Relaxed surfaces of SnTi2H3 (I4/mmm)

Miller indices refer to the conventional cell with roughly a = 3.1 Å, c = 27.2 Å. A slab's termination, or an adsorbate's site, needn't be the most stable one. Unless it was free, the lattice is the bulk crystal's, which may come from another functional.

A (105) slab (24 H, 8 Sn and 16 Ti atoms), relaxed in r2SCAN:
48
Lattice="3.0837 0 0 -1.5418 15.6405 0 0 0 24.5021" pbc="T T F"
H 1.542 4.664 7.325
H 0 2.082 7.505
Sn 1.542 8.05 7.505
H 0 15.054 7.664
Ti 0 5.675 8.02
Ti 1.542 2.981 8.319
Ti 0 0.365 8.442
Sn 1.542 10.898 8.493
Ti 0 13.314 8.59
H 0 3.999 8.851
H 1.542 1.279 9.025
H 1.542 14.244 9.091
H 1.542 3.332 10.183
Sn 1.542 6.712 10.249
H 0 0.598 10.309
H 0 13.483 10.429
Ti 0 4.333 10.78
Ti 1.542 1.578 10.945
Ti 0 11.68 11.044
Ti 1.542 14.48 11.035
Sn 1.542 9.305 11.399
H 0 2.585 11.54
H 0 15.45 11.596
H 1.542 12.668 11.665
H 1.542 1.893 12.837
H 1.542 14.752 12.906
H 0 11.976 12.962
Sn 1.542 5.257 13.103
Ti 1.542 0.081 13.467
Ti 0 2.882 13.458
Ti 1.542 12.984 13.557
Ti 0 10.228 13.723
H 0 1.078 14.073
H 0 13.964 14.193
Sn 1.542 7.85 14.253
H 1.542 11.23 14.319
H 1.542 0.318 15.412
H 1.542 13.282 15.477
H 0 10.563 15.651
Ti 0 1.248 15.913
Sn 1.542 3.664 16.009
Ti 0 14.197 16.06
Ti 1.542 11.581 16.183
Ti 0 8.887 16.482
H 1.542 15.148 16.839
Sn 1.542 6.512 16.997
H 0 12.479 16.997
H 1.542 9.898 17.178

A (001) slab (6 H, 2 Sn and 4 Ti atoms), relaxed in r2SCAN:
12
Lattice="3.0837 0 0 0 3.0837 0 0 0 25.4379" pbc="T T F"
Sn 0 0 7.149
Ti 1.542 1.542 9.291
H 1.542 0 10.411
H 0 1.542 10.411
Ti 0 0 11.573
H 1.542 0 12.719
H 0 1.542 12.719
Ti 1.542 1.542 13.865
H 1.542 0 15.027
H 0 1.542 15.027
Ti 0 0 16.147
Sn 1.542 1.542 18.289

A (107) slab (30 H, 10 Sn and 20 Ti atoms), relaxed in r2SCAN:
60
Lattice="3.0837 0 0 -1.5418 17.369 0 0 0 26.0202" pbc="T T F"
H 1.542 3.783 7.304
H 0 6.327 7.548
Sn 1.542 16.956 7.554
H 1.542 8.846 7.705
Ti 1.542 1.963 8.004
Ti 0 4.525 8.264
Sn 1.542 12.122 8.323
Ti 1.542 7.079 8.49
Ti 0 9.724 8.549
H 0 2.72 8.699
H 1.542 5.316 9.009
H 0 7.981 9.186
H 1.542 1.697 9.84
Sn 1.542 14.678 9.818
Ti 0 17.162 10.146
H 0 4.431 10.163
H 1.542 7.107 10.405
Ti 0 2.569 10.622
H 0 0.666 10.883
Sn 1.542 10.429 10.902
Ti 1.542 5.275 10.954
Ti 0 8 11.129
H 1.542 3.428 11.331
H 0 6.179 11.704
H 0 17.081 12.043
Ti 0 15.204 12.353
H 0 2.483 12.496
Sn 1.542 12.776 12.486
Ti 0 0.597 12.795
H 1.542 5.261 12.88
H 1.542 16.064 13.14
Ti 1.542 3.359 13.225
H 1.542 1.473 13.524
Sn 1.542 8.549 13.534
Ti 0 6.121 13.667
H 0 4.244 13.978
H 0 15.146 14.316
H 0 0.528 14.689
Ti 0 13.325 14.891
H 1.542 3.289 15.137
Sn 1.542 10.896 15.118
Ti 1.542 16.05 15.067
Ti 1.542 1.386 15.398
H 1.542 14.218 15.615
Ti 0 4.163 15.875
H 0 16.894 15.857
H 0 2.259 16.181
Sn 1.542 6.647 16.202
H 0 13.344 16.834
H 1.542 16.009 17.011
H 1.542 1.236 17.321
Ti 0 11.601 17.471
Ti 1.542 14.246 17.53
Sn 1.542 9.203 17.698
Ti 0 16.8 17.756
Ti 0 1.993 18.016
H 1.542 12.479 18.315
Sn 1.542 4.369 18.467
H 0 14.998 18.472
H 0 0.172 18.717

A (104) slab (48 H, 16 Sn and 32 Ti atoms), relaxed in r2SCAN:
96
Lattice="3.0837 0 0 0 29.8818 0 0 0 26.433" pbc="T T F"
H 1.542 3.949 7.365
Sn 0 27.01 7.818
H 0 23.671 7.902
Ti 0 4.887 8.156
H 1.542 6.049 8.234
H 1.542 21.139 8.267
Ti 1.542 2.332 8.47
Ti 1.542 24.715 8.535
H 0 18.515 8.624
Sn 0 29.849 8.626
H 0 3.257 8.905
Sn 1.542 11.604 9.007
Ti 0 22.083 9.024
H 1.542 8.291 9.142
Ti 1.542 19.513 9.338
H 1.542 23.125 9.494
Ti 0 9.301 9.691
Ti 0 16.868 9.685
H 0 5.559 9.834
Sn 1.542 14.471 9.781
H 0 20.454 9.865
Ti 1.542 6.623 10.112
H 1.542 17.817 10.128
H 1.542 2.755 10.278
H 0 7.665 10.619
Ti 0 3.852 10.738
Sn 0 25.945 10.676
H 0 22.583 10.859
Ti 1.542 1.044 11.079
H 1.542 4.941 11.157
H 1.542 19.889 11.184
Ti 1.542 23.619 11.384
H 0 17.171 11.509
H 0 2.102 11.577
Sn 0 28.603 11.672
Sn 1.542 10.438 11.845
Ti 0 20.904 11.756
H 1.542 7.028 12.048
Ti 1.542 18.203 12.047
Ti 0 15.429 12.266
H 1.542 21.946 12.278
Ti 0 8.083 12.526
H 0 19.2 12.541
H 0 4.312 12.564
Sn 1.542 13.099 12.809
H 1.542 16.454 12.813
H 1.542 1.522 12.964
Ti 1.542 5.34 13.006
Ti 0 2.6 13.427
H 0 6.418 13.469
H 0 21.368 13.62
Sn 0 24.723 13.624
H 1.542 3.627 13.869
H 1.542 18.622 13.892
Ti 1.542 29.739 13.907
H 0 15.876 14.155
Ti 1.542 22.393 14.167
H 0 0.912 14.385
Ti 0 19.619 14.386
Sn 0 27.384 14.588
Ti 1.542 16.918 14.677
Sn 1.542 9.219 14.761
H 1.542 5.838 14.856
H 1.542 20.651 14.924
Ti 0 14.203 15.049
H 0 17.933 15.249
H 0 2.999 15.276
Ti 0 6.896 15.354
H 1.542 15.239 15.574
Ti 1.542 4.088 15.695
H 1.542 0.275 15.814
Sn 1.542 11.877 15.757
H 0 5.185 16.155
Ti 0 1.317 16.321
H 0 20.004 16.305
H 1.542 2.38 16.599
H 1.542 17.368 16.568
Ti 1.542 20.954 16.748
Sn 0 23.351 16.652
Ti 1.542 28.521 16.742
H 0 14.696 16.939
Ti 0 18.309 17.095
H 0 29.53 17.291
Ti 1.542 15.738 17.409
Sn 0 26.217 17.426
H 1.542 4.683 17.528
Sn 1.542 7.972 17.807
H 1.542 19.306 17.809
Ti 0 13.106 17.898
Ti 0 5.608 17.963
H 0 1.891 18.199
H 0 16.683 18.166
Ti 1.542 3.053 18.277
H 1.542 14.151 18.531
Sn 1.542 10.812 18.615
H 0 3.991 19.068

A (118) slab (36 H, 12 Sn and 24 Ti atoms), relaxed in r2SCAN:
72
Lattice="4.361 0 0 2.1805 16.1638 0 0 0 25.6548" pbc="T T F"
H 1.12 6.768 7.631
H 3.241 6.768 7.631
Ti 4.361 8.245 7.655
Sn 2.18 10.155 7.928
Sn 4.361 14.394 7.947
H 1.11 3.883 8.299
H 3.251 3.883 8.299
Ti 4.361 5.407 8.336
H 1.086 0.919 8.783
H 3.275 0.919 8.783
Ti 4.361 2.447 8.886
Ti 2.18 7.385 9.196
Ti 2.181 15.59 9.233
Sn 2.18 12.683 9.535
H 1.137 5.854 9.67
H 3.224 5.854 9.67
Ti 2.181 4.283 9.881
Sn 4.361 9.128 10.193
H 1.126 2.77 10.251
H 3.235 2.77 10.25
Ti 2.181 1.208 10.4
H 3.276 15.818 10.705
H 5.446 15.818 10.705
Ti 4.361 14.242 10.916
Ti 4.361 6.311 11.112
H 1.104 4.751 11.468
H 3.257 4.751 11.468
Sn 4.361 11.521 11.64
Ti 4.361 3.178 11.717
H 1.095 1.603 11.947
H 3.266 1.603 11.947
Sn 2.18 7.895 12.086
Ti 4.361 0.058 12.221
H 3.262 14.638 12.421
H 5.46 14.638 12.421
Ti 2.18 13.087 12.633
Ti 2.181 5.122 13.022
H 1.099 3.571 13.234
H 3.262 3.571 13.234
Ti 2.18 1.986 13.434
Sn 2.181 10.313 13.569
H 1.085 0.442 13.708
H 3.276 0.442 13.708
Ti 4.361 15.031 13.938
Sn 4.361 6.687 14.015
H 3.257 13.457 14.187
H 5.465 13.457 14.187
Ti 4.361 11.898 14.543
Ti 4.361 3.967 14.739
H 1.085 2.39 14.95
H 3.276 2.39 14.95
Ti 4.361 0.836 15.255
H 3.235 15.439 15.404
H 5.487 15.439 15.404
Sn 4.361 9.08 15.462
Ti 2.18 13.925 15.774
H 3.224 12.355 15.985
H 5.498 12.355 15.985
Sn 2.18 5.525 16.12
Ti 2.18 2.618 16.422
Ti 2.18 10.823 16.459
Ti 4.361 15.762 16.769
H 1.094 1.125 16.872
H 3.267 1.125 16.872
Ti 4.361 12.801 17.319
H 3.251 14.325 17.356
H 5.471 14.325 17.356
Sn 4.361 3.815 17.707
Sn 2.18 8.053 17.727
Ti 4.361 9.963 18
H 3.241 11.441 18.024
H 5.481 11.441 18.024

A (103) slab (24 H, 8 Sn and 16 Ti atoms), relaxed in r2SCAN with the first 18 atoms held:
48
Lattice="3.0837 0 0 -1.5418 14.3732 0 0 0 26.1106" pbc="T T F"
Ti 0 6.739 11.114
Sn 1.542 11.763 11.193
H 0 2.969 11.461
Ti 1.542 4.043 11.827
H 1.542 0.291 12.18
H 0 5.151 12.203
Ti 0 1.399 12.556
H 1.542 2.473 12.921
Sn 1.542 8.052 13.189
Ti 0 13.076 13.268
H 1.542 14.168 13.64
H 1.542 4.655 13.663
Ti 0 5.747 14.034
Sn 1.542 10.77 14.113
H 0 1.977 14.381
Ti 1.542 3.051 14.746
H 0 4.158 15.123
H 0 13.672 15.099
Sn 1.542 9.838 7.326
H 0 1.784 7.675
H 1.542 6.508 7.718
Ti 1.542 0.667 7.818
Sn 1.542 12.692 8.052
Ti 0 7.611 8.259
H 0 4.035 8.429
Ti 1.542 5.029 8.983
H 0 6.091 9.316
H 1.542 1.377 9.447
Ti 0 2.453 9.558
H 1.542 3.479 9.998
Sn 1.542 9.058 10.26
Ti 0 14.048 10.333
H 0 0.813 10.748
H 1.542 5.639 10.761
Ti 0 0.412 15.439
H 1.542 1.527 15.841
Ti 0 12.08 16.258
Sn 1.542 6.957 16.39
H 1.542 13.177 16.498
H 1.542 3.672 16.569
Ti 0 4.639 16.903
Sn 1.542 9.813 17.038
H 0 1.196 17.183
Ti 1.542 2.151 17.629
H 0 12.862 18.09
Ti 1.542 14.063 18.112
H 0 3.226 18.23
H 1.542 0.651 18.885

A (219) slab (54 H, 18 Sn and 36 Ti atoms), relaxed in r2SCAN:
108
Lattice="6.8953 0 0 -2.0686 14.9568 0 0 0 26.0565" pbc="T T F"
H -1.178 12.633 6.736
Sn 4.016 0.479 6.996
H 1.826 8.948 7.352
Ti -0.259 13.956 7.677
H 4.337 10.055 7.93
H 3.458 13.615 7.995
Sn 1.509 1.906 8.111
Ti 4.635 12.101 8.156
H 1.217 11.61 8.274
Sn 5.777 6.11 8.493
Ti 2.564 10.246 8.463
H -0.557 9.416 8.561
Ti 6.178 0.374 8.736
Ti 0.859 8.137 8.709
H -1.643 13.845 8.818
Ti 2.021 13.128 9.159
H 3.259 11.748 9.265
H 0.607 14.354 9.294
Sn 5.638 3.17 9.448
Ti 4.854 8.815 9.495
Sn 2.955 6.49 9.558
H 1.304 9.626 9.605
Ti -0.016 10.944 9.607
H -1.479 12.064 9.817
Ti 3.56 1.129 9.917
H 2.77 14.712 9.903
H 3.368 9.802 10.099
H 0.692 12.462 10.393
H -0.013 0.119 10.491
Ti -0.741 13.696 10.473
H -1.396 10.093 10.698
Sn 2.844 3.838 10.788
Ti 4.065 11.406 10.928
H 2.12 0.431 11.035
H 2.7 12.743 10.969
Ti 0.785 1.777 11.099
Sn -0.031 7.074 11.159
Ti 2.038 9.036 11.214
H 0.64 10.366 11.368
H 4.77 13.022 11.574
H 4.162 0.786 11.675
Ti 3.431 14.384 11.655
H 2.697 10.632 12
Sn 0.056 4.389 12.112
Ti 1.34 12.004 12.107
H 6.25 1.11 12.234
H -0.013 13.318 12.17
Ti 4.848 2.442 12.37
Sn 4.142 7.571 12.388
Ti -0.75 9.6 12.439
H 4.798 10.91 12.607
H 2.055 13.635 12.72
Ti 2.774 0.009 12.792
H 1.423 1.386 12.846
H -0.044 11.202 13.21
Ti -1.395 12.579 13.264
H 4.151 13.91 13.336
H 3.477 1.678 13.449
Ti 2.129 2.989 13.618
Sn 4.132 5.018 13.668
Ti 3.427 10.146 13.687
H 2.025 11.478 13.823
Ti 0.04 0.585 13.949
Sn 1.323 8.199 13.944
H -0.676 14.228 13.886
H 5.577 1.956 14.056
H 4.113 11.802 14.381
Ti 2.775 13.161 14.401
H 1.436 14.524 14.482
H 0.739 2.223 14.688
Ti 6.236 3.552 14.843
Sn 1.41 5.515 14.897
Ti 0.594 10.812 14.958
H -0.741 12.157 15.022
Ti 4.209 1.182 15.129
H 3.506 14.802 15.088
Sn 5.431 8.75 15.269
H 2.775 2.496 15.359
H 1.392 12.47 15.566
Ti 0.051 13.849 15.584
H 0.687 0.127 15.664
H 4.906 2.786 15.958
Ti 4.714 11.459 16.14
H 2.858 0.524 16.239
H 3.436 12.833 16.154
Ti 1.395 1.645 16.45
H 0.075 2.962 16.452
Sn 5.319 6.098 16.499
Ti 3.421 3.774 16.561
Sn 2.637 9.418 16.608
H 5.016 0.841 16.792
H -1.297 13.191 16.763
Ti 4.185 14.418 16.897
H 0.953 13.7 17.238
Ti 0.52 4.451 17.348
Ti 2.096 12.214 17.32
H 1.936 3.173 17.496
Ti 5.71 2.343 17.594
Sn 2.497 6.479 17.563
H 0.162 0.979 17.783
Ti 3.639 0.487 17.9
Sn -0.13 10.682 17.945
H 3.938 2.534 18.127
H 2.748 13.93 18.062
Ti -0.431 13.589 18.379
H -0.447 3.64 18.705
Sn 4.259 12.109 19.061
H 0.489 14.912 19.321

A (217) slab (48 H, 16 Sn and 32 Ti atoms), relaxed in r2SCAN:
96
Lattice="6.8953 0 0 0.6895 14.4392 0 0 0 25.2065" pbc="T T F"
Sn 1.629 2.356 7.611
H 5.956 10.517 7.554
H 2.03 5.848 7.729
H 3.758 8.297 7.699
Ti 3.36 4.509 7.989
Ti 7.322 9.252 8.04
H 1.432 10.773 8.248
Sn 2.075 13.882 8.249
H 5.961 8.098 8.448
Sn 5.632 2.794 8.528
H 4.299 6.004 8.494
Ti 6.896 11.871 8.735
Ti 4.74 9.521 8.785
Ti 0.785 4.83 8.94
Ti 2.857 7.17 8.894
H 3.421 10.873 8.886
H 6.289 6.062 9.209
H 1.473 8.381 9.192
Sn 6.113 14.435 9.425
H 5.417 11.149 9.585
H 3.437 8.688 9.814
Ti 4.038 12.412 9.808
H 1.411 6.344 9.873
Ti 2.059 10.029 9.997
Ti 6.878 7.607 10.109
Ti 4.89 5.239 10.182
Sn 2.85 3.167 10.304
H 0.716 11.356 10.312
H 5.483 8.904 10.393
H 3.495 6.532 10.538
H 2.715 11.624 10.859
Sn 2.747 0.459 11.029
H 0.692 9.14 11.05
Ti 1.345 12.931 11.126
H 5.514 6.76 11.173
Ti 6.208 10.452 11.208
Sn 6.893 3.646 11.445
Ti 4.151 8.088 11.438
Ti 2.08 5.656 11.523
H 4.807 11.828 11.468
H 2.75 9.38 11.678
H 0.71 6.976 11.811
H 6.862 12.056 12.115
Sn 6.826 0.943 12.313
H 4.837 9.645 12.297
Ti 5.49 13.378 12.342
H 2.757 7.214 12.441
Ti 3.453 10.951 12.5
Ti 1.374 8.559 12.707
H 2.07 12.296 12.765
Sn 4.206 4.128 12.893
Ti 6.232 6.132 12.864
H 6.885 9.865 12.909
H 4.861 7.454 13.091
H 4.117 12.534 13.395
H 2.077 10.131 13.528
H 6.915 7.683 13.739
Ti 2.746 13.854 13.684
Sn 4.139 1.425 13.761
Ti 0.676 11.422 13.769
Ti 5.514 9.058 13.999
H 6.208 12.75 14.034
Ti 3.481 6.58 14.08
Sn 1.39 4.612 14.177
H 4.135 10.37 14.156
H 2.112 7.886 14.347
H 1.331 12.978 14.669
H 6.239 10.606 14.813
Sn 1.287 1.904 14.902
H 4.111 8.154 14.895
Ti 6.832 14.271 15.025
Ti 4.844 11.903 15.097
Ti 2.768 9.481 15.209
H 3.415 13.166 15.334
Ti 0.788 7.098 15.399
H 1.39 10.822 15.392
H 6.305 8.361 15.622
Sn 5.609 5.075 15.782
H 3.354 11.129 16.015
H 5.433 13.448 15.998
Ti 3.352 0.241 16.267
H 1.406 8.637 16.321
Ti 1.97 12.341 16.313
Ti 6.982 9.99 16.422
Ti 4.826 7.639 16.471
Sn 5.401 2.277 16.678
H 7.423 13.506 16.713
H 5.762 11.412 16.759
Sn 2.752 5.629 16.958
H 3.394 8.737 16.958
Ti 0.777 0.562 17.217
Ti 4.4 10.258 17.167
H 1.069 11.213 17.508
H 2.797 13.662 17.477
Sn 2.509 2.715 17.596
H 5.766 8.993 17.653

A (219) slab (54 H, 18 Sn and 36 Ti atoms), relaxed in r2SCAN:
108
Lattice="6.8953 0 0 -2.0686 14.9568 0 0 0 26.023" pbc="T T F"
H -1.233 10.774 7.295
H 3.926 8.356 7.534
Sn 2.057 13.451 7.811
H 1.903 5.941 7.871
Sn 1.568 2.497 7.95
H 1.289 10.803 7.996
Ti 3.332 4.667 8.072
Ti 5.235 7.099 8.121
H -0.68 8.659 8.253
Ti -0.158 11.874 8.347
Ti 4.741 9.792 8.587
H 3.419 11.153 8.587
Sn 5.559 3.046 8.788
Ti 2.704 7.462 8.839
H 3.983 6.111 8.871
H 1.368 8.781 8.905
Sn -0.693 14.624 8.879
Ti 0.748 5.101 9.16
H -0.63 6.347 9.419
H -1.527 11.38 9.415
H 3.349 9.07 9.599
Ti 2.018 10.41 9.647
Ti 4.089 12.744 9.557
H 1.369 6.68 9.969
Ti 0.004 8.049 10.02
H 0.641 11.688 9.975
Sn 5.479 0.458 10.239
H 5.505 9.355 10.244
Ti 4.828 5.602 10.44
Sn 2.787 3.573 10.564
H 3.4 6.94 10.586
H 2.708 11.972 10.563
Ti 1.349 13.327 10.696
H 0.682 9.643 10.829
Ti -0.708 10.928 11.058
H 5.525 7.231 11.213
H 4.813 12.28 11.218
Ti 4.136 8.555 11.269
H 2.746 9.903 11.439
Sn 2.776 0.963 11.628
Ti 2.045 6.191 11.701
Sn -0.015 4.15 11.757
H 0.676 7.522 11.799
H -0.023 12.581 11.779
Ti -1.383 13.948 11.868
H 4.787 10.175 12.086
Ti 3.423 11.514 12.26
H 2.763 7.805 12.42
H 2.061 12.857 12.388
Ti 1.389 9.154 12.519
H 0.029 10.479 12.724
Sn -0.03 1.554 12.888
Ti -0.696 6.766 12.937
H 4.82 8.09 13.023
H 4.144 13.161 13
Sn 4.167 4.74 13.135
Ti 2.764 14.485 13.086
H 2.04 10.772 13.299
Ti 0.679 12.097 13.504
H 0.007 8.394 13.635
H -0.695 13.446 13.603
Ti 5.541 9.737 13.763
H 4.177 11.076 13.937
Ti 3.451 7.303 14.155
H 2.091 8.67 14.244
H 1.392 13.729 14.224
Ti 2.093 0.104 14.322
Sn 4.152 2.144 14.266
Sn 1.361 5.331 14.395
H -0.677 11.348 14.584
H 4.151 8.97 14.805
Ti 4.828 12.696 14.754
H 3.439 14.02 14.81
Ti 2.777 10.323 14.965
H 1.386 11.608 15.194
Ti 0.719 7.924 15.327
H -1.332 14.31 15.437
Sn 1.35 2.721 15.459
H -0.639 9.279 15.46
Ti 6.205 0.692 15.583
Sn 5.553 5.836 15.784
H 3.458 11.896 15.779
H 1.428 9.563 16.048
Ti 2.065 13.202 16.003
H 0.7 14.571 16.054
Ti 0.05 10.841 16.376
H -1.28 12.181 16.424
Ti 4.875 8.507 16.466
H 3.595 9.871 16.608
H 2.699 14.904 16.604
Ti 3.389 1.193 16.863
Sn 2.761 6.627 17.144
H 0.701 12.47 17.118
H 0.154 0.183 17.152
Sn 5.474 3.248 17.235
Ti -0.635 13.789 17.184
H -1.35 10.098 17.436
Ti 4.223 11.459 17.436
Ti 2.226 9.377 17.676
H 2.749 12.591 17.77
Ti 3.729 14.152 17.902
Ti 0.805 1.627 17.951
H 0.78 10.448 18.027
Sn 2.57 3.798 18.073
H 2.234 0.353 18.152
Sn 0.012 7.8 18.212
H 5.038 12.895 18.489
H 3.301 10.477 18.728

A (217) slab (48 H, 16 Sn and 32 Ti atoms), relaxed in r2SCAN:
96
Lattice="6.8953 0 0 0.6895 14.4392 0 0 0 24.9893" pbc="T T F"
Sn 4.336 4.156 7.474
H 6.744 10.105 7.527
H 4.683 7.607 7.614
H 1.716 12.596 7.589
Ti 6.087 6.304 7.761
Ti 1.15 8.805 8.017
Sn 4.139 1.287 8.179
H 2.188 10.319 8.24
H 4.057 12.371 8.231
Sn 1.435 4.594 8.374
H 6.806 7.69 8.594
Ti 5.512 9.03 8.712
Ti 0.73 11.429 8.7
H 6.181 12.661 8.735
Ti 2.856 13.664 8.673
Ti 3.521 6.633 8.821
H 4.186 10.335 8.897
H 2.173 7.878 9.199
Sn 1.258 1.787 9.32
H 6.179 10.586 9.58
H 1.334 13.015 9.566
H 4.158 8.156 9.748
Ti 6.723 14.215 9.722
Ti 4.815 11.881 9.807
Ti 2.818 9.522 9.96
Sn 5.578 5.003 10.15
Ti 0.732 7.05 10.141
H 1.437 10.817 10.288
H 3.486 13.156 10.272
H 6.202 8.357 10.387
H 5.453 13.404 10.796
Sn 5.505 2.299 10.931
H 3.458 11.056 10.901
Ti 3.413 0.322 11.06
H 1.437 8.591 11.06
Ti 6.94 9.907 11.191
Ti 2.062 12.339 11.197
Sn 2.761 5.478 11.338
Ti 4.833 7.509 11.406
H 7.53 13.667 11.397
H 5.538 11.221 11.529
H 3.477 8.837 11.672
H 2.731 13.904 12.084
Ti 0.652 0.768 12.243
Sn 2.689 2.786 12.2
H 0.661 11.474 12.157
H 5.541 9.08 12.27
Ti 6.17 12.779 12.447
Ti 4.173 10.419 12.542
Ti 2.106 7.99 12.746
H 4.802 14.119 12.72
Sn 6.964 5.973 12.789
H 2.787 11.724 12.833
H 0.717 9.294 12.906
H 6.866 14.361 13.317
H 4.805 11.977 13.461
Ti 4.821 1.25 13.583
H 2.813 9.531 13.592
Sn 6.892 3.281 13.651
Ti 1.385 10.859 13.792
Ti 3.403 13.291 13.799
H 1.322 0.168 13.929
Ti 6.24 8.437 13.929
Sn 4.149 6.46 14.058
H 6.885 12.142 14.088
H 4.89 9.794 14.193
H 3.451 0.402 14.602
H 6.857 10.042 14.717
H 2.011 12.381 14.702
Ti 2.026 1.709 14.848
Sn 4.075 3.756 14.84
Ti 7.525 13.676 15.029
H 5.496 0.603 15.241
Ti 5.528 11.317 15.182
Ti 3.62 8.983 15.268
H 2.113 10.183 15.423
H 4.164 12.612 15.409
Sn 1.5 6.972 15.669
H 0.586 0.881 15.791
H 6.157 12.863 16.092
Ti 6.133 2.126 16.168
Ti 0.592 9.534 16.316
H 4.162 10.537 16.254
Ti 2.718 11.769 16.289
Ti 4.831 14.168 16.278
H 2.848 1.069 16.396
Sn 1.323 4.165 16.615
H 1.26 12.879 16.749
Sn 5.514 7.472 16.81
H 6.286 10.827 16.759
Ti 2.297 14.394 16.972
Ti 3.567 2.454 17.228
H 4.97 1.152 17.375
H 1.732 10.602 17.4
Sn 5.318 4.603 17.515
H 3.599 13.093 17.462

A (215) slab (48 H, 16 Sn and 32 Ti atoms), relaxed in r2SCAN:
96
Lattice="6.8953 0 0 -3.4477 14.0385 0 0 0 25.2835" pbc="T T F"
H 4.813 7.12 7.108
H -0.09 9.189 7.221
Sn 0.912 12.771 7.524
H 2.235 9.694 7.704
Ti 3.566 8.348 7.808
Ti -0.97 10.739 7.782
H -0.154 5.194 8.127
Sn 1.666 2.147 8.192
H 1.97 7.448 8.197
H 4.32 9.953 8.364
Sn -1.964 13.265 8.6
Ti -1.297 6.526 8.71
Ti 2.904 11.168 8.739
Ti 3.608 4.236 8.768
Ti 0.853 8.886 8.791
H 2.068 5.266 8.877
Sn 5.575 2.322 9.244
H 4.228 7.664 9.284
H -0.508 10.052 9.345
H 4.22 5.669 9.645
Ti 0.55 4.451 9.657
H -0.602 7.946 9.686
H 1.498 10.354 9.774
Ti 2.685 6.774 9.922
Ti -2.025 9.201 10.133
Sn 2.144 13.656 10.145
Ti 0.098 11.617 10.176
H -0.688 5.697 10.288
H 1.396 8.074 10.406
H 3.501 10.521 10.416
H 1.303 5.778 10.866
Sn 2.752 2.726 10.953
H 3.438 8.237 11.021
H -1.338 10.736 11.092
Ti 4.808 4.729 11.181
Ti 0.006 7.148 11.315
Ti 2.11 9.555 11.404
Ti -2.742 12.016 11.372
H 3.42 6.016 11.582
Sn -0.683 13.987 11.55
H -1.355 8.42 11.704
H 0.755 10.861 11.784
Sn -0.03 3.061 12.226
H -1.387 6.185 12.256
H 0.694 8.645 12.294
H 2.789 11.093 12.366
Ti 2.02 5.071 12.501
Ti 4.124 7.5 12.601
Ti -0.676 9.926 12.682
Ti 1.428 12.355 12.782
H 0.658 6.332 12.917
H 2.753 8.781 12.989
H -2.061 11.24 13.027
Sn 0.03 0.326 13.058
H 2.693 6.564 13.499
H -2.092 9.005 13.58
Sn 4.131 3.439 13.733
H 0.027 11.409 13.701
Ti -0.705 5.41 13.912
Ti 1.338 7.87 13.879
Ti 3.442 10.277 13.969
Ti -1.36 12.696 14.103
H 4.786 6.689 14.191
Sn 4.143 0.661 14.331
H 0.009 9.189 14.262
H 2.145 11.647 14.418
H -0.054 6.905 14.867
H 2.051 9.351 14.878
H -2.76 11.728 14.996
Sn 1.304 3.77 15.138
Ti 3.349 5.809 15.108
Ti -1.423 8.224 15.15
Ti 0.762 10.651 15.362
H 1.95 7.071 15.51
H 4.049 9.48 15.598
H -0.772 11.756 15.639
Ti 2.897 12.974 15.627
H 3.956 7.374 15.939
Sn 1.32 1.065 16.039
H -0.78 9.761 15.999
H 1.38 12.159 16.407
Ti 0.544 6.257 16.544
Ti 2.595 8.54 16.492
Ti -0.16 13.189 16.515
Ti -2.151 10.899 16.573
Sn 5.411 4.161 16.683
H -0.872 7.473 16.919
Sn 5.23 1.24 17.092
H 1.478 9.977 17.086
H 3.601 12.231 17.156
Ti 4.417 6.686 17.502
Ti -0.118 9.077 17.476
H 1.212 7.732 17.579
Sn 2.535 4.654 17.76
H 3.537 8.236 18.062
H -1.365 10.305 18.176
